Relaxed structures: CaZr0.5Ge0.5O3/AgNbO3 on CaZr0.5Ge0.5O3(001)

Each layer is strained to the substrate's lattice, and an alloy is one ordered cell. In a superlattice, the layers' middles were held while the interfaces relaxed.

Bulk AgNbO3, strained in its (001) plane, started from a⁻a⁻c⁺ tilts (AgNbO3), relaxed in r2SCAN:
{"group": "Pnma", "cell": {"a": 5.471, "b": 7.946, "c": 5.471}, "sites": [["Ag", "4c", 0.0096, 0.75, 0.5005], ["Nb", "4a", 0, 0, 0], ["O", "4c", 0.0105, 0.25, 0.0436], ["O", "8d", 0.2016, 0.0221, 0.7011]]}

Bulk AgNbO3, strained in its (001) plane, started from a⁻a⁻c⁻ tilts (AgNbO3), relaxed in r2SCAN:
{"group": "C2/c", "cell": {"a": 9.56, "b": 5.471, "c": 5.471, "beta": 123.76}, "sites": [["Ag", "4e", 0, 0.2458, 0.75], ["Nb", "4d", 0.25, 0.25, 0.5], ["O", "4e", 0, 0.2038, 0.25], ["O", "8f", 0.2268, 0.4532, 0.7741]]}

A superlattice of the two layers (11 Ag, 13 Ca, 7 Ge, 11 Nb, 72 O and 6 Zr atoms), relaxed in r2SCAN:
120
Lattice="5.471 0 0 0 5.471 0 -0.1519 0 47.0345" pbc="T T T"
Ge 2.731 2.755 0.043
Nb 5.445 0.028 0.086
O 3.89 1.196 0.208
O 4.259 3.886 0.202
Ag 5.455 2.672 1.918
O 2.445 2.785 1.916
Ag 2.76 5.377 1.933
O 0.313 0.066 1.987
O 3.87 1.135 3.749
O 4.354 3.872 3.755
Nb 2.703 2.622 3.886
Nb 0.032 5.357 4.007
O 1.091 1.642 4.146
O 1.653 4.379 4.149
O 2.965 2.671 5.939
Ag 5.416 2.738 5.949
Ag 2.756 0.032 5.952
O 5.221 5.412 5.955
O 1.1 1.633 7.771
O 1.635 4.368 7.771
Nb 0 0 7.946
Nb 2.735 2.736 7.946
O 3.836 1.103 8.122
O 4.371 3.838 8.122
O 0.238 0.058 9.933
Ag 0.003 2.683 9.933
O 2.497 2.793 9.933
Ag 2.733 5.418 9.933
O 3.836 1.103 11.744
O 4.371 3.838 11.744
Nb 0 0 11.92
Nb 2.736 2.736 11.92
O 1.1 1.633 12.095
O 1.635 4.368 12.095
Ag 2.738 0.053 13.906
O 2.974 2.678 13.906
Ag -0.003 2.788 13.906
O 5.233 5.413 13.906
O 1.114 1.621 15.688
O 1.624 4.36 15.714
Nb -0.026 0.122 15.868
Nb 2.764 2.857 15.915
O 3.823 1.095 16.075
O 4.388 3.833 16.088
Ag 2.686 0.01 17.869
O 0.274 0.095 17.871
Ag 0.086 2.725 17.869
O 2.463 2.777 17.887
O 4.411 3.816 19.566
O 3.801 1.062 19.703
Nb -0.019 0.116 19.833
Nb 2.805 2.874 19.907
O 1.67 4.374 20.149
O 1.187 1.55 20.179
O 5.05 5.319 21.737
O 3.126 2.691 21.827
Ca 2.723 0.286 21.9
Ag 0.038 2.842 21.953
O 1.297 1.599 23.466
O 1.753 4.313 23.509
Ge 2.741 2.751 23.811
Zr 0.03 5.421 23.781
O 3.844 1.227 24.059
O 4.233 3.846 24.191
O 2.267 2.824 25.643
Ca -0.065 2.495 25.749
Ca 2.777 5.273 25.684
O 0.429 0.109 25.813
O 3.924 1.083 27.321
O 4.38 3.927 27.333
Zr 2.707 2.737 27.666
Ge -0.03 5.465 27.663
O 1.036 1.53 27.999
O 1.491 4.382 28.001
O 4.975 5.352 29.508
Ca 2.641 0.217 29.619
Ca 0.004 2.951 29.58
O 3.142 2.615 29.696
O 1.155 1.651 31.201
O 1.613 4.273 31.203
Zr -0.058 0 31.538
Ge 2.677 2.736 31.538
O 3.742 1.198 31.873
O 4.199 3.82 31.875
O 2.214 2.853 33.382
Ca 5.353 2.517 33.493
Ca 2.713 5.253 33.457
O 0.381 0.118 33.568
O 3.867 1.085 35.075
O 4.325 3.934 35.077
Ge -0.082 0 35.412
Zr 2.654 2.736 35.412
O 0.983 1.537 35.747
O 1.44 4.386 35.749
Ca -0.046 2.954 37.331
O 4.926 5.353 37.256
Ca 2.594 0.218 37.367
O 3.093 2.618 37.442
O 1.107 1.653 38.965
O 1.566 4.275 38.968
Zr -0.108 0.003 39.3
Ge 2.63 2.738 39.299
O 3.69 1.2 39.638
O 4.15 3.821 39.641
O 2.174 2.854 41.16
Ca 2.662 5.258 41.238
O 0.314 0.117 41.342
Ca 5.299 2.526 41.282
O 3.809 1.078 42.89
O 4.277 3.939 42.905
Ge -0.125 0.006 43.205
Zr 2.588 2.732 43.199
O 0.911 1.555 43.519
O 1.396 4.405 43.525
O 4.931 5.383 45.099
Ca 2.556 0.171 45.199
O 2.978 2.639 45.234
Ca -0.12 2.947 45.17
O 1.104 1.511 46.732
O 1.382 4.191 46.728
